Relaxed structures from a DFT study of the reaction SiH3* → SiH2* + H* (decomposition of an adsorbed fragment; the group's H moves to a surface Si atom that is three or more bonds from its site, and its Si atom bonds to a surface Ge atom that is two bonds from its site) at the two atoms of one dimer (Si-SiH3 and Si-H) on otherwise clean Si(001)-2×1, with one Ge atom in the nearest like top site that isn't bonded to the site

They can include metastable forms and reference structures, such as a clean host or a free molecule. Learned potentials proposed many of the starting structures, and made any amorphous part.

A slab (GeH36Si112), relaxed in r2SCAN+rVV10 with the first 64 atoms held:
149
Lattice="15.3748 0 0 0 15.3748 0 0 0 25" pbc="T T F"
H 1.922 0.789 6
H 5.766 0.789 6
H 9.609 0.789 6
H 13.453 0.789 6
H 1.922 3.055 6
H 5.766 3.055 6
H 9.609 3.055 6
H 13.453 3.055 6
H 1.922 4.633 6
H 5.766 4.633 6
H 9.609 4.633 6
H 13.453 4.633 6
H 1.922 6.899 6
H 5.766 6.899 6
H 9.609 6.899 6
H 13.453 6.899 6
H 1.922 8.476 6
H 5.766 8.476 6
H 9.609 8.476 6
H 13.453 8.476 6
H 1.922 10.742 6
H 5.766 10.742 6
H 9.609 10.742 6
H 13.453 10.742 6
H 1.922 12.32 6
H 5.766 12.32 6
H 9.609 12.32 6
H 13.453 12.32 6
H 1.922 14.586 6
H 5.766 14.586 6
H 9.609 14.586 6
H 13.453 14.586 6
Si 1.922 1.922 6.968
Si 5.766 1.922 6.968
Si 9.609 1.922 6.968
Si 13.453 1.922 6.968
Si 1.922 5.766 6.968
Si 5.766 5.766 6.968
Si 9.609 5.766 6.968
Si 13.453 5.766 6.968
Si 1.922 9.609 6.968
Si 5.766 9.609 6.968
Si 9.609 9.609 6.968
Si 13.453 9.609 6.968
Si 1.922 13.453 6.968
Si 5.766 13.453 6.968
Si 9.609 13.453 6.968
Si 13.453 13.453 6.968
Si 0 1.922 8.327
Si 3.844 1.922 8.327
Si 7.687 1.922 8.327
Si 11.531 1.922 8.327
Si 0 5.766 8.327
Si 3.844 5.766 8.327
Si 7.687 5.766 8.327
Si 11.531 5.766 8.327
Si 0 9.609 8.327
Si 3.844 9.609 8.327
Si 7.687 9.609 8.327
Si 11.531 9.609 8.327
Si 0 13.453 8.327
Si 3.844 13.453 8.327
Si 7.687 13.453 8.327
Si 11.531 13.453 8.327
Si 3.907 -0.001 9.679
Si 7.677 0.002 9.69
Si 11.592 0.001 9.686
Si 15.357 0 9.688
Si 3.864 3.844 9.685
Si 7.629 3.844 9.686
Si 11.547 3.842 9.685
Si 15.315 3.842 9.679
Si 3.905 7.688 9.68
Si 7.661 7.686 9.68
Si 11.587 7.686 9.68
Si 15.358 7.688 9.685
Si 3.863 11.531 9.684
Si 7.63 11.53 9.687
Si 11.548 11.533 9.685
Si 15.313 11.533 9.68
Si 1.954 -0.001 10.939
Si 1.893 3.843 10.939
Si 1.952 7.688 10.941
Si 9.629 7.682 10.933
Si 1.892 11.53 10.938
Si 9.644 0.012 10.959
Si 9.585 3.849 10.951
Si 9.587 11.532 10.952
Si 5.792 -0.001 11.136
Si 5.739 3.847 11.143
Si 13.429 3.835 11.132
Si 5.785 7.687 11.14
Si 13.476 7.688 11.134
Si 5.739 11.527 11.142
Si 13.427 11.539 11.136
Si 13.478 15.373 11.146
Si 1.923 1.921 12.265
Si 9.602 1.938 12.292
Si 1.921 5.764 12.266
Si 9.564 5.77 12.266
Si 1.922 9.61 12.269
Si 9.58 9.599 12.253
Si 1.92 13.451 12.265
Si 9.605 13.457 12.28
Si 5.763 1.918 12.541
Si 13.464 5.759 12.53
Si 13.461 9.614 12.536
Si 5.761 13.452 12.544
Si 13.454 1.921 12.554
Si 5.771 5.768 12.552
Si 5.771 9.607 12.551
Si 13.449 13.453 12.56
Si 3.739 1.816 13.798
Si 11.433 1.818 13.824
Si 0.11 2.025 13.803
Si 7.774 2.022 13.812
Si 0.106 5.651 13.801
Si 7.795 5.714 13.804
Si 11.421 5.79 13.75
Si 3.739 5.872 13.797
Si 3.741 9.501 13.801
Si 11.418 9.569 13.757
Si 0.106 9.72 13.802
Si 7.81 9.657 13.784
Si 0.108 13.345 13.805
Si 7.781 13.348 13.807
Si 3.737 13.557 13.799
Si 11.419 13.569 13.821
Si 8.657 0.001 14.536
Si 2.853 3.845 14.533
Si 0.984 7.685 14.529
Si 2.855 11.528 14.536
Si 10.488 11.561 14.541
Si 1.003 15.372 14.535
Si 10.496 3.81 14.561
Si 8.33 7.69 14.983
Si 10.732 7.676 14.994
Si 8.275 11.505 15.22
Si 3.227 -0.001 15.258
Si 10.882 0.006 15.266
Si 0.63 3.839 15.261
Si 3.203 7.686 15.252
Si 0.629 11.531 15.264
Ge 8.219 3.861 15.381
H 11.307 7.676 16.371
Si 7.528 7.795 17.182
H 6.104 8.223 17.157
H 7.623 6.466 17.839
H 8.318 8.778 17.964

A slab (GeH36Si112), relaxed in r2SCAN+rVV10 with the first 64 atoms held:
149
Lattice="15.3748 0 0 0 15.3748 0 0 0 25" pbc="T T F"
H 1.922 0.789 6
H 5.766 0.789 6
H 9.609 0.789 6
H 13.453 0.789 6
H 1.922 3.055 6
H 5.766 3.055 6
H 9.609 3.055 6
H 13.453 3.055 6
H 1.922 4.633 6
H 5.766 4.633 6
H 9.609 4.633 6
H 13.453 4.633 6
H 1.922 6.899 6
H 5.766 6.899 6
H 9.609 6.899 6
H 13.453 6.899 6
H 1.922 8.476 6
H 5.766 8.476 6
H 9.609 8.476 6
H 13.453 8.476 6
H 1.922 10.742 6
H 5.766 10.742 6
H 9.609 10.742 6
H 13.453 10.742 6
H 1.922 12.32 6
H 5.766 12.32 6
H 9.609 12.32 6
H 13.453 12.32 6
H 1.922 14.586 6
H 5.766 14.586 6
H 9.609 14.586 6
H 13.453 14.586 6
Si 1.922 1.922 6.968
Si 5.766 1.922 6.968
Si 9.609 1.922 6.968
Si 13.453 1.922 6.968
Si 1.922 5.766 6.968
Si 5.766 5.766 6.968
Si 9.609 5.766 6.968
Si 13.453 5.766 6.968
Si 1.922 9.609 6.968
Si 5.766 9.609 6.968
Si 9.609 9.609 6.968
Si 13.453 9.609 6.968
Si 1.922 13.453 6.968
Si 5.766 13.453 6.968
Si 9.609 13.453 6.968
Si 13.453 13.453 6.968
Si 0 1.922 8.327
Si 3.844 1.922 8.327
Si 7.687 1.922 8.327
Si 11.531 1.922 8.327
Si 0 5.766 8.327
Si 3.844 5.766 8.327
Si 7.687 5.766 8.327
Si 11.531 5.766 8.327
Si 0 9.609 8.327
Si 3.844 9.609 8.327
Si 7.687 9.609 8.327
Si 11.531 9.609 8.327
Si 0 13.453 8.327
Si 3.844 13.453 8.327
Si 7.687 13.453 8.327
Si 11.531 13.453 8.327
Si 3.861 -0.001 9.687
Si 7.625 0.001 9.685
Si 11.546 0 9.686
Si 15.311 0 9.68
Si 3.906 3.842 9.681
Si 7.672 3.842 9.687
Si 11.588 3.844 9.687
Si 15.355 3.844 9.685
Si 3.858 7.688 9.684
Si 7.629 7.687 9.679
Si 11.558 7.687 9.679
Si 15.312 7.688 9.681
Si 3.904 11.533 9.68
Si 7.671 11.532 9.686
Si 11.59 11.53 9.685
Si 15.356 11.531 9.685
Si 1.89 0 10.94
Si 9.578 0 10.947
Si 1.951 3.844 10.939
Si 1.89 7.688 10.943
Si 9.59 7.684 10.928
Si 1.951 11.532 10.94
Si 9.633 3.844 10.954
Si 9.635 11.527 10.95
Si 13.426 0 11.138
Si 5.792 3.834 11.139
Si 13.478 3.848 11.144
Si 5.74 7.689 11.132
Si 13.431 7.688 11.142
Si 5.79 11.54 11.135
Si 13.479 11.527 11.142
Si 5.739 15.373 11.147
Si 1.923 1.923 12.266
Si 9.617 1.919 12.282
Si 1.921 5.765 12.268
Si 9.648 5.773 12.259
Si 1.919 9.611 12.269
Si 9.646 9.598 12.253
Si 1.922 13.453 12.268
Si 9.612 13.453 12.275
Si 13.456 1.921 12.545
Si 5.75 5.763 12.532
Si 5.752 9.616 12.533
Si 13.457 13.453 12.544
Si 5.766 1.917 12.561
Si 13.444 5.769 12.553
Si 13.445 9.608 12.554
Si 5.768 13.453 12.56
Si 7.796 5.829 13.736
Si 7.799 9.576 13.743
Si 0.106 1.815 13.799
Si 7.798 1.771 13.81
Si 3.733 2.029 13.807
Si 11.441 2.034 13.815
Si 3.735 5.657 13.805
Si 11.414 5.712 13.804
Si 0.102 5.873 13.799
Si 0.1 9.504 13.803
Si 3.735 9.722 13.804
Si 11.409 9.66 13.797
Si 3.735 13.349 13.808
Si 11.435 13.354 13.802
Si 0.105 13.558 13.802
Si 7.8 13.562 13.817
Si 2.838 0.001 14.537
Si 10.559 0.006 14.544
Si 0.986 3.846 14.537
Si 2.856 7.69 14.537
Si 0.989 11.529 14.539
Si 8.731 11.558 14.537
Ge 8.712 3.813 14.62
Si 8.458 7.698 15.008
Si 10.866 7.688 14.981
Si 10.946 11.514 15.227
Si 0.615 0 15.263
Si 3.211 3.845 15.266
Si 11.008 3.868 15.272
Si 0.632 7.687 15.255
Si 3.214 11.533 15.267
Si 8.335 15.36 15.275
H 11.368 7.691 16.387
H 5.92 7.685 16.846
Si 7.39 7.674 17.085
H 7.744 6.443 17.836
H 7.758 8.87 17.884

A slab (GeH36Si112), relaxed in r2SCAN+rVV10 with the first 64 atoms held:
149
Lattice="15.3748 0 0 0 15.3748 0 0 0 25" pbc="T T F"
H 1.922 0.789 6
H 5.766 0.789 6
H 9.609 0.789 6
H 13.453 0.789 6
H 1.922 3.055 6
H 5.766 3.055 6
H 9.609 3.055 6
H 13.453 3.055 6
H 1.922 4.633 6
H 5.766 4.633 6
H 9.609 4.633 6
H 13.453 4.633 6
H 1.922 6.899 6
H 5.766 6.899 6
H 9.609 6.899 6
H 13.453 6.899 6
H 1.922 8.476 6
H 5.766 8.476 6
H 9.609 8.476 6
H 13.453 8.476 6
H 1.922 10.742 6
H 5.766 10.742 6
H 9.609 10.742 6
H 13.453 10.742 6
H 1.922 12.32 6
H 5.766 12.32 6
H 9.609 12.32 6
H 13.453 12.32 6
H 1.922 14.586 6
H 5.766 14.586 6
H 9.609 14.586 6
H 13.453 14.586 6
Si 1.922 1.922 6.968
Si 5.766 1.922 6.968
Si 9.609 1.922 6.968
Si 13.453 1.922 6.968
Si 1.922 5.766 6.968
Si 5.766 5.766 6.968
Si 9.609 5.766 6.968
Si 13.453 5.766 6.968
Si 1.922 9.609 6.968
Si 5.766 9.609 6.968
Si 9.609 9.609 6.968
Si 13.453 9.609 6.968
Si 1.922 13.453 6.968
Si 5.766 13.453 6.968
Si 9.609 13.453 6.968
Si 13.453 13.453 6.968
Si 0 1.922 8.327
Si 3.844 1.922 8.327
Si 7.687 1.922 8.327
Si 11.531 1.922 8.327
Si 0 5.766 8.327
Si 3.844 5.766 8.327
Si 7.687 5.766 8.327
Si 11.531 5.766 8.327
Si 0 9.609 8.327
Si 3.844 9.609 8.327
Si 7.687 9.609 8.327
Si 11.531 9.609 8.327
Si 0 13.453 8.327
Si 3.844 13.453 8.327
Si 7.687 13.453 8.327
Si 11.531 13.453 8.327
Si 3.907 -0.001 9.681
Si 7.675 0.002 9.69
Si 11.593 0.001 9.684
Si 15.358 0 9.686
Si 3.865 3.843 9.686
Si 7.628 3.844 9.687
Si 11.546 3.842 9.684
Si 15.316 3.842 9.677
Si 3.906 7.688 9.68
Si 7.661 7.686 9.682
Si 11.587 7.686 9.68
Si 15.359 7.688 9.684
Si 3.864 11.531 9.686
Si 7.629 11.53 9.688
Si 11.546 11.533 9.684
Si 15.314 11.532 9.679
Si 1.953 -0.001 10.941
Si 1.893 3.843 10.938
Si 1.953 7.688 10.941
Si 9.629 7.681 10.935
Si 1.893 11.531 10.938
Si 9.644 0.011 10.954
Si 9.584 3.849 10.951
Si 9.586 11.531 10.953
Si 5.791 -0.001 11.14
Si 13.48 -0.001 11.142
Si 5.74 3.845 11.147
Si 13.429 3.837 11.128
Si 5.786 7.687 11.142
Si 13.476 7.689 11.132
Si 5.739 11.528 11.146
Si 13.426 11.538 11.132
Si 1.92 1.922 12.266
Si 9.603 1.935 12.29
Si 1.921 5.764 12.265
Si 9.566 5.768 12.267
Si 1.922 9.611 12.268
Si 9.579 9.599 12.256
Si 1.918 13.451 12.267
Si 9.608 13.458 12.277
Si 5.762 1.916 12.549
Si 13.453 1.923 12.546
Si 13.464 5.759 12.526
Si 13.462 9.615 12.532
Si 5.772 5.767 12.555
Si 5.771 9.608 12.554
Si 5.76 13.454 12.552
Si 13.449 13.451 12.553
Si 3.733 1.814 13.804
Si 11.437 1.817 13.818
Si 0.103 2.029 13.8
Si 7.779 2.016 13.817
Si 0.104 5.653 13.797
Si 7.799 5.712 13.806
Si 11.426 5.789 13.75
Si 3.738 5.872 13.799
Si 3.739 9.503 13.803
Si 11.422 9.57 13.756
Si 0.105 9.721 13.799
Si 7.81 9.657 13.789
Si 0.102 13.34 13.803
Si 7.786 13.354 13.809
Si 3.731 13.558 13.806
Si 11.424 13.569 13.815
Si 8.683 0.001 14.534
Si 2.85 3.845 14.535
Si 0.98 7.686 14.527
Si 2.846 11.528 14.539
Si 10.496 11.563 14.541
Si 0.978 15.372 14.536
Si 10.504 3.808 14.562
Si 8.336 7.688 14.985
Si 10.738 7.676 14.993
Si 8.282 11.51 15.217
Si 3.2 0 15.258
Si 10.909 0.005 15.272
Si 0.623 3.843 15.261
Si 3.199 7.686 15.252
Si 0.619 11.529 15.27
Ge 8.226 3.858 15.383
H 11.315 7.676 16.369
Si 7.559 7.765 17.192
H 6.098 8.043 17.187
H 7.805 6.469 17.874
H 8.259 8.843 17.935

A slab (GeH36Si112), relaxed in r2SCAN+rVV10 with the first 64 atoms held:
149
Lattice="15.3748 0 0 0 15.3748 0 0 0 25" pbc="T T F"
H 1.922 0.789 6
H 5.766 0.789 6
H 9.609 0.789 6
H 13.453 0.789 6
H 1.922 3.055 6
H 5.766 3.055 6
H 9.609 3.055 6
H 13.453 3.055 6
H 1.922 4.633 6
H 5.766 4.633 6
H 9.609 4.633 6
H 13.453 4.633 6
H 1.922 6.899 6
H 5.766 6.899 6
H 9.609 6.899 6
H 13.453 6.899 6
H 1.922 8.476 6
H 5.766 8.476 6
H 9.609 8.476 6
H 13.453 8.476 6
H 1.922 10.742 6
H 5.766 10.742 6
H 9.609 10.742 6
H 13.453 10.742 6
H 1.922 12.32 6
H 5.766 12.32 6
H 9.609 12.32 6
H 13.453 12.32 6
H 1.922 14.586 6
H 5.766 14.586 6
H 9.609 14.586 6
H 13.453 14.586 6
Si 1.922 1.922 6.968
Si 5.766 1.922 6.968
Si 9.609 1.922 6.968
Si 13.453 1.922 6.968
Si 1.922 5.766 6.968
Si 5.766 5.766 6.968
Si 9.609 5.766 6.968
Si 13.453 5.766 6.968
Si 1.922 9.609 6.968
Si 5.766 9.609 6.968
Si 9.609 9.609 6.968
Si 13.453 9.609 6.968
Si 1.922 13.453 6.968
Si 5.766 13.453 6.968
Si 9.609 13.453 6.968
Si 13.453 13.453 6.968
Si 0 1.922 8.327
Si 3.844 1.922 8.327
Si 7.687 1.922 8.327
Si 11.531 1.922 8.327
Si 0 5.766 8.327
Si 3.844 5.766 8.327
Si 7.687 5.766 8.327
Si 11.531 5.766 8.327
Si 0 9.609 8.327
Si 3.844 9.609 8.327
Si 7.687 9.609 8.327
Si 11.531 9.609 8.327
Si 0 13.453 8.327
Si 3.844 13.453 8.327
Si 7.687 13.453 8.327
Si 11.531 13.453 8.327
Si 3.907 -0.001 9.679
Si 7.677 0.002 9.69
Si 11.593 0.001 9.686
Si 15.357 0 9.688
Si 3.864 3.844 9.684
Si 7.628 3.844 9.686
Si 11.547 3.842 9.685
Si 15.315 3.842 9.678
Si 3.905 7.688 9.68
Si 7.661 7.686 9.68
Si 11.587 7.686 9.68
Si 15.359 7.688 9.685
Si 3.863 11.531 9.685
Si 7.629 11.53 9.686
Si 11.548 11.533 9.684
Si 15.314 11.533 9.68
Si 1.954 0 10.939
Si 1.893 3.843 10.937
Si 1.952 7.687 10.941
Si 9.629 7.682 10.933
Si 1.892 11.53 10.939
Si 9.644 0.011 10.958
Si 9.585 3.85 10.951
Si 9.587 11.532 10.95
Si 13.479 -0.001 11.147
Si 5.739 3.847 11.143
Si 13.429 3.835 11.132
Si 5.785 7.687 11.14
Si 13.476 7.688 11.134
Si 5.739 11.526 11.142
Si 13.427 11.539 11.136
Si 5.792 15.373 11.136
Si 1.922 1.923 12.265
Si 9.601 1.938 12.291
Si 1.92 5.763 12.266
Si 9.564 5.77 12.267
Si 1.922 9.609 12.269
Si 9.578 9.6 12.252
Si 1.921 13.453 12.265
Si 9.605 13.456 12.28
Si 5.761 1.918 12.541
Si 13.464 5.759 12.53
Si 13.462 9.615 12.536
Si 5.761 13.451 12.544
Si 13.454 1.922 12.554
Si 5.77 5.768 12.552
Si 5.77 9.607 12.551
Si 13.449 13.453 12.561
Si 3.739 1.816 13.799
Si 11.432 1.819 13.823
Si 0.111 2.028 13.804
Si 7.772 2.019 13.811
Si 0.106 5.649 13.801
Si 7.794 5.715 13.804
Si 11.422 5.789 13.751
Si 3.738 5.872 13.798
Si 3.741 9.5 13.803
Si 11.416 9.569 13.755
Si 0.106 9.72 13.803
Si 7.81 9.658 13.783
Si 0.109 13.346 13.805
Si 7.78 13.345 13.808
Si 3.737 13.559 13.799
Si 11.419 13.567 13.821
Si 1.003 -0.001 14.535
Si 2.852 3.844 14.535
Si 0.983 7.685 14.53
Si 2.856 11.528 14.536
Si 10.485 11.561 14.54
Si 8.655 15.373 14.535
Si 10.494 3.809 14.56
Si 8.33 7.69 14.983
Si 10.732 7.676 14.994
Si 8.272 11.504 15.226
Si 3.225 0 15.26
Si 10.88 0.005 15.263
Si 0.627 3.84 15.271
Si 3.203 7.685 15.255
Si 0.631 11.532 15.265
Ge 8.215 3.859 15.379
H 11.307 7.678 16.37
Si 7.535 7.807 17.184
H 6.126 8.284 17.167
H 7.587 6.471 17.832
H 8.362 8.759 17.968

A slab (GeH36Si112), relaxed in r2SCAN+rVV10 with the first 64 atoms held:
149
Lattice="15.3748 0 0 0 15.3748 0 0 0 25" pbc="T T F"
H 1.922 0.789 6
H 5.766 0.789 6
H 9.609 0.789 6
H 13.453 0.789 6
H 1.922 3.055 6
H 5.766 3.055 6
H 9.609 3.055 6
H 13.453 3.055 6
H 1.922 4.633 6
H 5.766 4.633 6
H 9.609 4.633 6
H 13.453 4.633 6
H 1.922 6.899 6
H 5.766 6.899 6
H 9.609 6.899 6
H 13.453 6.899 6
H 1.922 8.476 6
H 5.766 8.476 6
H 9.609 8.476 6
H 13.453 8.476 6
H 1.922 10.742 6
H 5.766 10.742 6
H 9.609 10.742 6
H 13.453 10.742 6
H 1.922 12.32 6
H 5.766 12.32 6
H 9.609 12.32 6
H 13.453 12.32 6
H 1.922 14.586 6
H 5.766 14.586 6
H 9.609 14.586 6
H 13.453 14.586 6
Si 1.922 1.922 6.968
Si 5.766 1.922 6.968
Si 9.609 1.922 6.968
Si 13.453 1.922 6.968
Si 1.922 5.766 6.968
Si 5.766 5.766 6.968
Si 9.609 5.766 6.968
Si 13.453 5.766 6.968
Si 1.922 9.609 6.968
Si 5.766 9.609 6.968
Si 9.609 9.609 6.968
Si 13.453 9.609 6.968
Si 1.922 13.453 6.968
Si 5.766 13.453 6.968
Si 9.609 13.453 6.968
Si 13.453 13.453 6.968
Si 0 1.922 8.327
Si 3.844 1.922 8.327
Si 7.687 1.922 8.327
Si 11.531 1.922 8.327
Si 0 5.766 8.327
Si 3.844 5.766 8.327
Si 7.687 5.766 8.327
Si 11.531 5.766 8.327
Si 0 9.609 8.327
Si 3.844 9.609 8.327
Si 7.687 9.609 8.327
Si 11.531 9.609 8.327
Si 0 13.453 8.327
Si 3.844 13.453 8.327
Si 7.687 13.453 8.327
Si 11.531 13.453 8.327
Si 15.353 0 9.687
Si 3.864 3.847 9.696
Si 7.63 3.845 9.692
Si 11.532 3.849 9.701
Si 15.326 3.845 9.691
Si 3.878 7.679 9.67
Si 7.655 7.682 9.672
Si 11.601 7.674 9.665
Si 15.356 7.685 9.672
Si 3.856 11.538 9.675
Si 7.641 11.537 9.675
Si 11.582 11.547 9.662
Si 15.341 11.535 9.684
Si 3.901 15.373 9.685
Si 7.672 15.369 9.705
Si 11.563 15.367 9.71
Si 1.946 0.003 10.945
Si 9.64 7.632 10.898
Si 1.931 7.684 10.946
Si 9.622 11.56 10.901
Si 1.902 3.846 10.973
Si 9.566 3.866 10.99
Si 1.912 11.531 10.97
Si 9.616 15.355 11.025
Si 13.469 0.005 11.143
Si 13.425 3.843 11.135
Si 5.76 7.662 11.104
Si 13.482 7.679 11.12
Si 13.45 11.548 11.123
Si 5.738 11.554 11.104
Si 5.787 0.001 11.152
Si 5.749 3.848 11.155
Si 9.7 9.598 12.094
Si 1.921 1.916 12.28
Si 9.577 1.937 12.316
Si 1.885 5.782 12.285
Si 9.536 5.793 12.337
Si 1.914 9.592 12.276
Si 1.923 13.463 12.276
Si 5.737 9.61 12.437
Si 9.579 13.386 12.362
Si 13.451 1.926 12.547
Si 13.458 5.767 12.533
Si 13.515 9.614 12.49
Si 13.462 13.459 12.549
Si 5.75 1.923 12.563
Si 5.783 5.776 12.566
Si 5.736 13.447 12.561
Si 7.851 9.598 13.448
Si 11.472 9.575 13.653
Si 3.727 1.799 13.822
Si 11.427 1.866 13.811
Si 0.098 2.011 13.8
Si 7.756 2.043 13.843
Si 0.09 5.72 13.802
Si 3.734 5.802 13.759
Si 11.426 5.823 13.775
Si 3.761 9.579 13.76
Si 0.121 9.662 13.786
Si 0.108 13.362 13.803
Si 11.449 13.544 13.836
Si 3.721 13.582 13.82
Si 7.765 5.784 13.916
Si 7.721 13.347 13.886
Si 0.993 0.002 14.545
Si 2.819 3.811 14.527
Si 2.826 11.567 14.524
Si 8.635 0.016 14.571
Si 10.498 3.854 14.587
Si 10.72 11.508 14.663
Si 0.667 7.693 14.898
Si 3.041 7.691 14.991
Si 10.761 7.757 14.963
Si 8.365 7.879 14.957
Si 8.38 11.314 14.975
Si 10.864 0.021 15.192
Si 0.605 3.855 15.196
Si 0.612 11.516 15.204
Si 3.214 0.004 15.297
Ge 8.224 3.878 15.426
H 11.327 7.805 16.343
H 3.609 7.693 16.369
H 6.162 9.645 16.421
Si 7.653 9.59 16.489
H 8.055 9.607 17.925

A slab (GeH36Si112), relaxed in r2SCAN+rVV10 with the first 64 atoms held:
149
Lattice="15.3748 0 0 0 15.3748 0 0 0 25" pbc="T T F"
H 1.922 0.789 6
H 5.766 0.789 6
H 9.609 0.789 6
H 13.453 0.789 6
H 1.922 3.055 6
H 5.766 3.055 6
H 9.609 3.055 6
H 13.453 3.055 6
H 1.922 4.633 6
H 5.766 4.633 6
H 9.609 4.633 6
H 13.453 4.633 6
H 1.922 6.899 6
H 5.766 6.899 6
H 9.609 6.899 6
H 13.453 6.899 6
H 1.922 8.476 6
H 5.766 8.476 6
H 9.609 8.476 6
H 13.453 8.476 6
H 1.922 10.742 6
H 5.766 10.742 6
H 9.609 10.742 6
H 13.453 10.742 6
H 1.922 12.32 6
H 5.766 12.32 6
H 9.609 12.32 6
H 13.453 12.32 6
H 1.922 14.586 6
H 5.766 14.586 6
H 9.609 14.586 6
H 13.453 14.586 6
Si 1.922 1.922 6.968
Si 5.766 1.922 6.968
Si 9.609 1.922 6.968
Si 13.453 1.922 6.968
Si 1.922 5.766 6.968
Si 5.766 5.766 6.968
Si 9.609 5.766 6.968
Si 13.453 5.766 6.968
Si 1.922 9.609 6.968
Si 5.766 9.609 6.968
Si 9.609 9.609 6.968
Si 13.453 9.609 6.968
Si 1.922 13.453 6.968
Si 5.766 13.453 6.968
Si 9.609 13.453 6.968
Si 13.453 13.453 6.968
Si 0 1.922 8.327
Si 3.844 1.922 8.327
Si 7.687 1.922 8.327
Si 11.531 1.922 8.327
Si 0 5.766 8.327
Si 3.844 5.766 8.327
Si 7.687 5.766 8.327
Si 11.531 5.766 8.327
Si 0 9.609 8.327
Si 3.844 9.609 8.327
Si 7.687 9.609 8.327
Si 11.531 9.609 8.327
Si 0 13.453 8.327
Si 3.844 13.453 8.327
Si 7.687 13.453 8.327
Si 11.531 13.453 8.327
Si 3.895 0.003 9.683
Si 7.651 0.004 9.689
Si 11.548 0.006 9.709
Si 15.337 -0.001 9.693
Si 3.873 3.836 9.682
Si 7.646 3.839 9.683
Si 11.585 3.832 9.66
Si 15.335 3.842 9.672
Si 3.887 7.694 9.664
Si 7.656 7.689 9.668
Si 11.595 7.702 9.672
Si 15.35 7.692 9.687
Si 3.875 11.529 9.699
Si 7.648 11.529 9.703
Si 11.546 11.523 9.697
Si 15.315 11.53 9.68
Si 1.938 0 10.94
Si 1.907 3.844 10.94
Si 9.633 3.813 10.905
Si 1.946 7.69 10.939
Si 9.627 7.719 10.902
Si 1.894 11.532 10.941
Si 9.582 0.026 10.997
Si 9.596 11.507 10.996
Si 5.777 0.007 11.148
Si 5.751 3.821 11.134
Si 13.456 3.841 11.116
Si 5.765 7.7 11.101
Si 13.472 7.702 11.145
Si 13.433 11.525 11.142
Si 5.764 11.528 11.168
Si 13.448 15.371 11.155
Si 9.716 5.766 12.118
Si 1.917 1.922 12.267
Si 9.548 1.965 12.333
Si 1.945 5.767 12.265
Si 1.91 9.609 12.269
Si 9.591 9.569 12.331
Si 1.914 13.454 12.269
Si 9.59 13.454 12.296
Si 13.455 1.934 12.541
Si 5.75 5.774 12.468
Si 13.493 5.76 12.515
Si 5.774 1.919 12.586
Si 5.756 9.584 12.562
Si 13.426 9.616 12.573
Si 13.439 13.441 12.56
Si 5.76 13.464 12.563
Si 7.872 5.772 13.471
Si 11.45 5.769 13.702
Si 3.729 1.809 13.802
Si 0.103 2.038 13.803
Si 11.423 1.986 13.792
Si 0.126 5.659 13.789
Si 3.765 5.875 13.799
Si 3.725 9.495 13.802
Si 11.385 9.642 13.836
Si 0.094 9.719 13.806
Si 0.097 13.342 13.805
Si 11.412 13.344 13.826
Si 3.727 13.565 13.806
Si 7.779 13.553 13.831
Si 7.777 1.909 13.91
Si 7.751 9.484 13.885
Si 0.974 0.001 14.536
Si 2.868 3.847 14.53
Si 0.992 7.691 14.532
Si 2.855 11.53 14.538
Si 8.67 11.523 14.582
Si 10.503 15.363 14.559
Si 10.797 3.918 14.986
Ge 8.357 4.02 15.036
Si 8.433 7.469 14.993
Si 10.831 7.644 14.973
Si 10.887 11.506 15.233
Si 3.196 0.002 15.265
Si 8.297 0.012 15.256
Si 0.643 3.853 15.258
Si 3.217 7.682 15.262
Si 0.632 11.53 15.262
H 11.377 3.943 16.36
H 6.118 5.837 16.431
H 11.365 7.569 16.366
Si 7.607 5.821 16.527
H 7.985 5.835 17.969
